Relaxed surfaces of K2MgSnSe4 (I-42m)

Miller indices refer to the conventional cell with roughly a = 8.1 Å, c = 6.7 Å. A slab's termination, or an adsorbate's site, needn't be the most stable one. Unless it was free, the lattice is the bulk crystal's, which may come from another functional.

A (110) slab (6 K, 3 Mg, 12 Se and 3 Sn atoms), relaxed in r2SCAN+rVV10:
24
Lattice="6.6252 0 0 -3.1249 5.8419 0 0 0 32.6094" pbc="T T F"
K -0.634 4.396 8.075
Se 0.841 1.404 8.621
Sn 6.586 0.037 10.596
Mg 1.794 2.871 10.606
Se 4.311 3.473 10.599
Se 0.982 5.386 10.641
Se 0.834 1.423 12.543
K 4.184 1.46 13.464
K -0.696 4.383 13.453
Se 2.592 4.332 14.361
Se 2.565 0.51 16.305
Se -0.766 2.504 16.305
Sn 1.746 2.923 16.305
Mg 3.496 5.838 16.305
Se 2.592 4.332 18.249
K 4.184 1.46 19.145
K -0.696 4.383 19.157
Se 0.834 1.423 20.067
Sn 6.586 0.037 22.013
Mg 1.794 2.871 22.003
Se 4.311 3.473 22.01
Se 0.982 5.386 21.968
Se 0.841 1.404 23.988
K -0.634 4.396 24.535

A (100) slab (6 K, 3 Mg, 12 Se and 3 Sn atoms), relaxed in r2SCAN+rVV10:
24
Lattice="6.8103 0 0 0 8.0372 0 0 0 26.3446" pbc="T T F"
Se 1.766 1.438 7.77
Se 5.044 6.599 7.77
Mg 0 0 9.053
Sn 3.405 0 9.056
K 0 4.019 9.236
K 3.405 4.019 9.238
Se 5.058 1.386 10.443
Se 1.752 6.651 10.443
Se 1.649 2.633 11.814
Se 5.161 5.404 11.814
K 0 0 13.172
K 3.405 0 13.172
Sn 0 4.019 13.172
Mg 3.405 4.019 13.172
Se 5.161 2.633 14.531
Se 1.649 5.404 14.531
Se 1.752 1.386 15.901
Se 5.058 6.651 15.901
K 0 4.019 17.108
K 3.405 4.019 17.106
Mg 0 0 17.292
Sn 3.405 0 17.288
Se 5.044 1.438 18.574
Se 1.766 6.599 18.574

A (101) slab (12 K, 6 Mg, 24 Se and 6 Sn atoms), relaxed in r2SCAN+rVV10 with the first 24 atoms held:
48
Lattice="8.0372 0 0 0 10.5345 0 0 0 31.1474" pbc="T T F"
Se 5.392 3.049 12.522
Se 1.374 8.317 12.522
K 0 0.865 12.976
Mg 4.019 0.865 12.976
Mg 0 6.132 12.976
K 4.019 6.132 12.976
Se 1.374 3.947 13.429
Se 5.392 9.214 13.429
Se 2.645 0.776 15.205
Se 6.663 6.043 15.205
Sn 0 3.931 15.574
K 4.019 3.931 15.574
K 0 9.198 15.574
Sn 4.019 9.198 15.574
Se 6.663 1.818 15.942
Se 2.645 7.085 15.942
Se 1.374 3.914 17.718
Se 5.392 9.181 17.718
Mg 0 1.729 18.172
K 4.019 1.729 18.172
K 0 6.997 18.172
Mg 4.019 6.997 18.172
Se 5.392 4.812 18.625
Se 1.374 10.079 18.625
K 4.097 0.294 7.832
Se 4.732 3.59 8.11
Se 2.073 7.97 8.198
Mg 3.229 5.695 8.442
Se 6.933 10.272 9.651
K 7.706 3.084 9.969
Sn 0.275 8.24 10.182
Sn 3.852 3.115 10.494
Se 2.217 5.019 10.567
Se 6.737 6.261 10.635
K 4.279 8.533 10.589
Se 2.652 0.903 10.721
Se 6.671 1.69 20.426
Se 2.719 6.868 20.512
K 0.261 4.596 20.558
Se 6.236 8.109 20.581
Sn 7.87 10.013 20.654
Sn 4.293 4.888 20.965
K 3.687 10.045 21.178
Se 2.914 2.856 21.497
Mg 7.247 7.434 22.705
Se 6.091 5.159 22.949
Se 0.713 9.538 23.038
K 0.079 2.3 23.315

A (314) slab (32 K, 16 Mg, 64 Se and 16 Sn atoms), relaxed in r2SCAN+rVV10 with the first 48 atoms held:
128
Lattice="13.2504 0 0 3.1249 23.4712 0 0 0 26.8761" pbc="T T F"
Se 7.472 18.043 11.447
Se 14.097 18.043 11.447
Se 9.195 21.89 11.504
Se 15.821 21.89 11.504
K 5.938 7.166 11.717
K 12.563 7.166 11.717
K 4.188 18.902 11.717
K 10.813 18.902 11.717
Se 2.597 8.048 11.895
Se 9.222 8.048 11.895
Se 0.987 4.153 12.024
Se 7.613 4.153 12.024
Sn 3.5 4.05 12.425
Sn 10.125 4.05 12.425
Mg 8.375 15.786 12.425
Mg 15 15.786 12.425
Se 2.597 11.812 12.862
Se 9.222 11.812 12.862
Se 4.32 15.659 12.918
Se 10.946 15.659 12.918
K 1.063 0.935 13.132
K 7.688 0.935 13.132
K 5.938 12.67 13.132
K 12.563 12.67 13.132
Se 4.347 1.817 13.309
Se 10.972 1.817 13.309
Se 5.862 21.393 13.438
Se 12.488 21.393 13.438
Mg 3.5 9.555 13.839
Mg 10.125 9.555 13.839
Sn 8.375 21.29 13.839
Sn 15 21.29 13.839
Se 4.347 5.58 14.276
Se 10.972 5.58 14.276
Se 6.07 9.428 14.333
Se 12.696 9.428 14.333
K 1.063 6.439 14.546
K 7.688 6.439 14.546
K 5.938 18.175 14.546
K 12.563 18.175 14.546
Se 2.597 19.057 14.724
Se 9.222 19.057 14.724
Se 7.613 15.162 14.853
Se 14.238 15.162 14.853
Mg 5.25 3.323 15.254
Mg 11.876 3.323 15.254
Sn 3.5 15.059 15.254
Sn 10.125 15.059 15.254
Se 15.584 22.82 7.581
Sn 12.695 22.731 7.832
K 10.778 7.333 7.992
Se 7.437 6.681 8.186
Se 14.065 6.76 8.189
K 4.168 7.538 8.251
Mg 7.459 9.108 8.498
Mg 14.001 9.188 8.525
K 15.557 19.198 8.473
Se 9.545 10.476 8.645
Se 2.827 10.607 8.646
K 8.984 19.441 8.785
Se 10.727 16.592 8.983
Se 12.424 20.43 9.035
Sn 4.264 22.445 9.074
Se 5.663 20.401 9.153
Sn 6.778 16.544 9.304
Se 4.163 16.639 9.388
K 10.425 13.423 9.898
K 4.209 13.534 9.882
Se 9.197 0.716 9.981
K 12.27 1.865 9.997
Se 2.529 0.737 10.149
K 5.919 1.792 10.071
Se 4.313 4.724 10.091
Se 10.953 4.81 10.131
Sn 12.875 16.338 10.07
Mg 1.941 5.731 10.198
Mg 8.595 5.821 10.251
Se 6.006 10.186 10.293
Se 12.626 10.229 10.405
Se 14.003 14.188 10.574
Se 7.378 14.257 10.601
Sn 1.85 10.333 11
Sn 8.458 10.346 10.989
Mg 6.678 21.913 11.047
Mg 13.146 21.965 10.96
Se 15.923 22.871 15.605
Se 7.842 3.114 15.742
Se 9.267 22.793 15.72
Se 1.182 3.203 15.786
K 2.88 0.229 15.935
K 14.526 11.645 15.859
Se 10.907 12.72 15.892
K 9.599 0.126 15.993
K 7.657 11.95 16.057
Se 4.293 12.821 16.175
Mg 10.668 20.661 16.179
Se 2.841 8.823 16.268
Se 9.425 9.029 16.329
Mg 3.828 20.696 16.264
Sn 5.42 8.727 16.742
Sn 11.935 8.91 16.693
Mg 12.524 14.284 17.04
Se 11.228 16.499 17.065
Se 4.297 16.597 17.146
Se 6.103 6.382 17.334
Se 6.205 20.463 17.276
Se 12.76 20.479 17.365
K 2.934 5.743 17.55
Se 11.078 2.611 17.647
K 9.555 5.796 17.615
K 14.47 17.801 17.595
Sn 6.834 2.023 17.728
Se 4.416 2.56 17.663
Se 12.714 6.796 17.696
Mg 5.64 14.405 17.696
K 8.026 17.14 17.786
Sn 0.337 2.413 18.091
Se 6.099 10.412 18.439
Se 12.808 10.511 18.702
Se 13.649 12.784 18.766
Se 7.745 14.17 18.795
Se 4.432 20.9 18.833
K 14.278 22.835 18.945
Se 1.179 0.064 18.974
K 3.017 10.803 18.952
K 9.379 11.459 19.002
Se 7.768 0.316 19.137
K 7.614 22.865 19.134

A (301) slab (10 K, 5 Mg, 20 Se and 5 Sn atoms), relaxed in r2SCAN+rVV10 with the first 14 atoms held:
40
Lattice="8.0372 0 0 -4.0186 10.9774 0 0 0 28.0891" pbc="T T F"
K 0 4.413 12.154
Sn 4.019 4.413 12.154
Se 2.645 6.449 12.83
Se 1.374 10.083 12.766
K 0 1.245 13.401
Mg 4.019 1.245 13.401
Se 5.392 3.384 14.035
Se -1.374 7.018 13.972
Sn 0 9.053 14.647
K 4.019 9.053 14.647
Se 2.645 0.111 15.323
Se 1.374 3.745 15.259
Mg 0 5.884 15.894
K 4.019 5.884 15.894
K 3.735 5.78 7.576
Se 1.574 0.67 7.81
Se 1.121 5.17 9.044
Se 2.686 8.667 8.972
Mg 0.932 2.772 9.153
K 4.211 0.126 9.575
Sn -3.89 10.64 9.608
Se 5.459 5.417 10.348
Se 6.878 1.715 10.388
K 0.061 7.574 10.765
Mg 4.018 7.536 10.904
Se 2.625 2.358 11.548
Se -2.547 9.606 11.531
Se 6.581 0.739 16.554
Se 1.363 7.94 16.614
K 3.966 2.731 17.09
Sn -0.026 2.762 17.12
Se -1.44 4.76 17.791
Se -2.911 8.538 17.794
K -0.236 10.243 18.41
Mg 3.917 10.741 18.526
Sn 3.025 7.73 18.905
Se 1.341 1.822 19.098
Se 2.809 5.33 19.218
Se 2.346 9.65 20.335
K 0.074 4.526 20.549

A (102) slab (14 K, 7 Mg, 28 Se and 7 Sn atoms), relaxed in r2SCAN+rVV10 with the first 18 atoms held:
56
Lattice="8.0372 0 0 0 17.4575 0 0 0 26.0492" pbc="T T F"
Se 5.392 4.323 11.4
Se 2.645 13.008 11.503
Se 6.663 14.222 11.896
Se 1.374 5.45 11.998
K 0 2.372 12.483
Mg 4.019 2.372 12.483
K 0 11.101 12.483
Sn 4.019 11.101 12.483
Se 1.374 16.752 12.968
Se 6.663 7.979 13.07
Se 2.645 9.193 13.463
Se 5.392 0.421 13.566
Sn 0 6.072 14.051
K 4.019 6.072 14.051
Mg 0 14.801 14.051
K 4.019 14.801 14.051
Se 5.392 11.723 14.535
Se 2.645 2.951 14.638
Sn 0.909 7.613 7.684
K 3.354 0.115 7.777
K 4.33 8.596 7.77
Se 4.882 14.392 7.928
Se 2.742 5.603 8.132
Mg 6.807 15.825 8.267
Se 6.743 6.749 8.794
Se 1.182 15.291 8.807
Sn 4.262 3.568 9.136
K 0.432 12.115 9.07
K 0.121 3.893 9.242
Se 6.526 0.457 9.742
Se 1.562 9.193 9.761
Mg 4.849 13.073 10.07
Se 2.566 1.832 10.381
Se 5.523 10.61 10.44
K 4.008 7.243 10.859
Mg 0.017 7.435 10.899
Sn 0.024 16.214 10.926
K 3.907 16.323 10.956
Se 1.363 12.805 15.137
Se 6.848 4.142 15.302
Mg 4.155 9.67 15.452
Sn 3.805 0.884 15.604
Se 1.562 6.692 16.008
K 7.923 0.875 16.081
Se 6.503 15.366 16.107
Se 2.425 16.389 16.256
Mg 1.211 4.206 16.395
K 0.258 9.585 16.478
Sn 7.713 13.352 16.879
Se 5.321 8.235 17.142
K 4.003 12.948 17.571
K 4.492 5.259 17.835
Se 4.373 2.011 17.909
Se 3.492 9.661 17.904
Se 2.177 2.798 18.381
Se 7.113 11.936 18.687

A (211) slab (8 K, 4 Mg, 16 Se and 4 Sn atoms), relaxed in r2SCAN+rVV10 with the first 16 atoms held:
32
Lattice="6.6252 0 0 -1.3748 10.4444 0 0 0 26.6857" pbc="T T F"
Sn 0 3.092 10.959
K -0.687 8.315 10.959
Se 4.112 2.745 11.184
Se 2.597 8.764 11.739
Se 0.846 5.335 11.82
Se 0.82 1.069 12.271
Mg 4.875 0.642 12.548
K 4.188 5.864 12.548
K 2.438 3.413 14.138
Sn 1.75 8.635 14.138
Se -0.763 8.288 14.363
Se 5.721 3.862 14.918
Se 3.971 0.433 14.999
Se 2.57 6.613 15.45
K 0.687 0.963 15.727
Mg 0 6.185 15.727
K 4.29 3.066 7.817
Se 0.791 7.682 8.091
Se 0.82 3.205 8.499
Se 4.2 10.365 8.461
Sn 3.105 8.221 8.767
Se 4.173 6.012 9.183
K 2.273 0.457 9.416
Mg 1.566 5.513 9.355
Sn 4.877 3.736 17.342
Se 2.358 3.369 17.473
K 4.287 8.938 17.495
Se 5.6 6.017 18.144
Se 0.932 9.294 18.155
Mg 3.215 1.076 18.342
Se 5.703 1.715 18.591
K 2.081 6.349 18.97

A (112) slab (8 K, 4 Mg, 16 Se and 4 Sn atoms), relaxed in r2SCAN+rVV10 with the first 12 atoms held:
32
Lattice="6.6252 0 0 0 11.3663 0 0 0 27.2917" pbc="T T F"
Se 4.488 5.683 11.795
Mg 0.375 0 12.209
Sn 0.375 5.683 12.209
Se 2.946 0 12.719
Se 1.222 3.74 13.622
Se 1.222 7.626 13.622
K 4.563 2.842 13.67
K 4.563 8.525 13.67
Se 6.238 0 14.716
Sn 2.125 0 15.13
Mg 2.125 5.683 15.13
Se 4.696 5.683 15.64
K 1.987 2.769 7.173
Se 5.323 2.749 7.618
Se 2.626 0.175 8.953
Sn 5.035 0.657 9.259
Mg 5.677 4.297 9.702
Se 1.264 5.558 9.789
Se 6.081 9.875 10.238
K 2.687 8.604 10.371
K 2.585 2.794 10.916
Se 5.999 2.12 11.123
Se 2.932 9.323 16.391
K 6.44 8.313 16.532
Se 3.089 1.877 16.562
K 6.599 3.123 16.84
Mg 4.493 11.17 17.151
Se 1.484 5.83 17.647
Sn 4.043 5.77 18.155
Se 5.761 10.383 19.134
Se 5.007 8.014 19.413
K 1.761 8.526 19.659

A (213) slab (24 K, 12 Mg, 48 Se and 12 Sn atoms), relaxed in r2SCAN+rVV10 with the first 36 atoms held:
96
Lattice="13.2504 0 0 -1.7501 17.2978 0 0 0 27.125" pbc="T T F"
Se 1.195 4.036 11.619
Se 7.821 4.036 11.619
Se 2.737 9.793 11.668
Se 9.363 9.793 11.668
Se 6.097 0.197 11.877
Se 12.722 0.197 11.877
K 2.813 1.074 12.076
K 9.438 1.074 12.076
Sn 5.25 9.723 12.076
Sn 11.876 9.723 12.076
K 2.813 6.676 13.035
K 9.438 6.676 13.035
Mg -1.375 15.325 13.035
Mg 5.25 15.325 13.035
Se -0.528 7.57 13.14
Se 6.097 7.57 13.14
Se 1.195 15.239 13.538
Se 7.821 15.239 13.538
Se 4.488 3.699 13.587
Se 11.113 3.699 13.587
Se -0.528 11.4 13.796
Se 6.097 11.4 13.796
Sn 0.375 3.629 13.995
Sn 7 3.629 13.995
K 2.813 12.278 13.995
K 9.438 12.278 13.995
K 4.563 0.581 14.955
K 11.188 0.581 14.955
Mg 0.375 9.23 14.955
Mg 7 9.23 14.955
Se 1.222 1.475 15.059
Se 7.847 1.475 15.059
Se 2.946 9.144 15.457
Se 9.571 9.144 15.457
Se 4.488 14.902 15.506
Se 11.113 14.902 15.506
K 6.06 12.543 7.211
Se 7.62 4.756 7.624
K -0.121 13.316 7.625
Sn 4.672 4.701 7.919
Se 2.891 12.552 7.85
Se 9.377 12.82 8.021
Se 5.647 15.61 8.427
K 7.401 1.529 8.935
Sn 9.639 4.453 9.004
K 0.92 1.189 9.168
Se 4.332 2.502 9.261
Sn 10.083 15.149 9.266
Se 10.9 2.343 9.375
Se 1.191 15.915 9.639
Se -0.523 10.254 9.74
Mg 3.736 11.323 9.732
Se 6.116 10.278 9.758
K 1.087 7.355 9.887
K 7.467 7.371 9.886
Mg 10.414 11.453 9.855
Se 7.461 16.042 9.941
Se 4.359 6.291 9.961
Se 10.989 6.227 10.085
Sn 3.609 15.66 10.143
K 7.458 12.939 11.005
Mg 5.142 4.121 11.085
K 0.901 12.938 11.063
Mg 11.936 3.966 11.16
Se 10.844 13.62 11.325
Se 4.253 13.558 11.461
Se 7.929 5.333 15.651
Se 1.28 5.272 15.788
K 4.741 6.09 15.927
K 11.265 6.17 15.858
Sn 0.377 14.826 15.875
Sn 7.044 14.88 15.878
Mg 2.698 3.172 16.373
Mg 9.004 3.202 16.527
K 11.376 11.756 16.96
Se 1.318 12.703 16.955
Se 7.765 12.77 17.147
K 4.734 11.538 17.263
Se 6.258 8.639 17.418
Se -0.453 8.666 17.416
Se 11.446 3.031 17.469
Sn 1.957 8.069 17.471
Se 4.77 3.1 17.605
Se 1.251 16.537 17.563
Se 7.706 16.581 17.709
Sn 8.773 8.482 17.809
Mg 2.926 14.563 17.802
K 11.289 17.241 17.905
K 6.334 0.41 18.301
Mg 6.752 14.452 18.816
K 6.318 5.548 18.944
Se 9.594 6.273 18.932
Se 9.714 3.581 19.039
K -0.346 5.57 19.082
Se 2.918 6.556 19.068
Se 4.5 14.318 19.696

A (314) slab (16 K, 8 Mg, 32 Se and 8 Sn atoms), relaxed in r2SCAN+rVV10 with the first 24 atoms held:
64
Lattice="6.6252 0 0 3.1249 23.4712 0 0 0 26.7473" pbc="T T F"
Se 7.472 18.043 11.447
Se 9.195 21.89 11.504
K 5.938 7.166 11.717
K 4.188 18.902 11.717
Se 2.597 8.048 11.895
Se 0.987 4.153 12.024
Sn 3.5 4.05 12.425
Mg 8.375 15.786 12.425
Se 2.597 11.812 12.862
Se 4.32 15.659 12.918
K 1.063 0.935 13.132
K 5.938 12.67 13.132
Se 4.347 1.817 13.309
Se 5.862 21.393 13.438
Mg 3.5 9.555 13.839
Sn 8.375 21.29 13.839
Se 4.347 5.58 14.276
Se 6.07 9.428 14.333
K 1.063 6.439 14.546
K 5.938 18.175 14.546
Se 2.597 19.057 14.724
Se 7.613 15.162 14.853
Mg 5.25 3.323 15.254
Sn 3.5 15.059 15.254
Se 9.04 22.789 7.614
K 4.143 7.426 8.126
Se 7.422 6.718 8.189
Mg 7.392 9.14 8.508
Se 2.842 10.533 8.638
K 8.856 19.515 8.595
Sn 4.486 22.557 8.786
Se 4.071 16.59 9.038
Se 5.688 20.428 9.182
K 5.782 1.902 9.948
K 3.975 13.289 9.864
Se 2.545 0.815 10.094
Se 4.293 4.76 10.083
Mg 1.947 5.791 10.239
Se 5.985 10.227 10.33
Sn 5.971 16.25 10.496
Se 7.34 14.189 10.571
Sn 1.821 10.316 11.017
Mg 6.668 22.043 11.061
Se 9.343 22.744 15.736
Se 1.192 3.03 15.796
Se 4.342 12.799 16.006
K 6.088 23.434 16.025
K 7.708 11.894 16.076
Se 2.735 8.893 16.222
Mg 3.961 20.531 16.37
Sn 5.279 8.785 16.738
Se 4.423 16.609 17.008
Se 5.972 6.431 17.319
Se 6.166 20.301 17.321
Sn 6.696 1.739 17.612
Se 4.338 2.474 17.601
K 2.774 5.854 17.656
Mg 5.571 14.306 17.716
K 7.808 17.23 17.808
Se 5.848 10.539 18.408
Se 7.761 14.119 18.673
K 2.588 11.189 19.023
Se 1.009 0.139 19.149
K 7.438 22.574 19.181

A (103) slab (20 K, 10 Mg, 40 Se and 10 Sn atoms), relaxed in r2SCAN+rVV10 with the first 24 atoms held:
80
Lattice="8.0372 0 0 0 25.0549 0 0 0 26.4831" pbc="T T F"
Se 5.392 12.476 11.923
Se 1.374 25.004 11.923
Sn 0 6.809 12.149
K 4.019 6.809 12.149
K 0 19.336 12.149
Sn 4.019 19.336 12.149
Se 5.392 1.142 12.376
Se 1.374 13.669 12.376
Se 2.645 3.786 13.122
Se 6.663 16.313 13.122
K 0 10.676 13.242
Mg 4.019 10.676 13.242
Mg 0 23.204 13.242
K 4.019 23.204 13.242
Se 6.663 5.039 13.361
Se 2.645 17.567 13.361
Se 1.374 7.683 14.107
Se 5.392 20.211 14.107
K 0 2.016 14.334
Sn 4.019 2.016 14.334
Sn 0 14.544 14.334
K 4.019 14.544 14.334
Se 5.392 8.876 14.56
Se 1.374 21.404 14.56
K 0.405 3.795 7.819
Sn 4.996 2.599 7.867
Se 1.458 22.356 8.138
Se 3.62 13.186 8.187
Se 6.612 10.441 8.319
Se 6.957 0.592 8.397
K 7.18 19.957 8.353
K 4.67 7.698 8.773
K 0.451 13.108 8.936
Se 2.783 1.957 9.049
Se 7.61 16.401 9.082
Mg 2.522 20.246 9.298
Se 1.68 17.589 9.485
Se 5.588 4.526 9.597
Mg 0.362 9.061 9.746
Sn 4.614 11.537 9.702
K 4.092 24.091 9.693
Se 4.66 18.733 9.779
Sn 0.179 23.91 9.883
Se 1.296 6.468 9.954
K 4.466 15.466 10.424
Se 2.79 9.897 10.789
K 8.014 2.784 11.023
Mg 4.058 2.979 11.041
Se 6.645 22.315 11.137
Se 6.504 8.613 11.362
Mg 0.559 15.962 11.418
Se 2.452 21.233 11.55
Se 2.452 0.119 14.933
Mg 0.559 5.391 15.065
Se 6.504 12.739 15.121
Se 6.645 24.092 15.346
Mg 4.058 18.374 15.442
K 8.014 18.569 15.46
Se 2.79 11.456 15.694
K 4.466 5.886 16.059
Se 1.296 14.884 16.529
Sn 0.179 22.497 16.601
Se 4.66 2.62 16.704
Mg 0.362 12.292 16.737
Sn 4.614 9.816 16.781
K 4.092 22.316 16.79
Se 5.588 16.827 16.886
Se 1.68 3.764 16.999
Mg 2.522 1.107 17.185
Se 7.61 4.952 17.401
Se 2.783 19.396 17.434
K 0.451 8.245 17.547
K 4.67 13.654 17.71
K 7.18 1.396 18.13
Se 6.957 20.761 18.086
Se 6.612 10.911 18.164
Se 3.62 8.167 18.296
Se 1.458 24.052 18.345
Sn 4.996 18.754 18.616
K 0.405 17.558 18.664
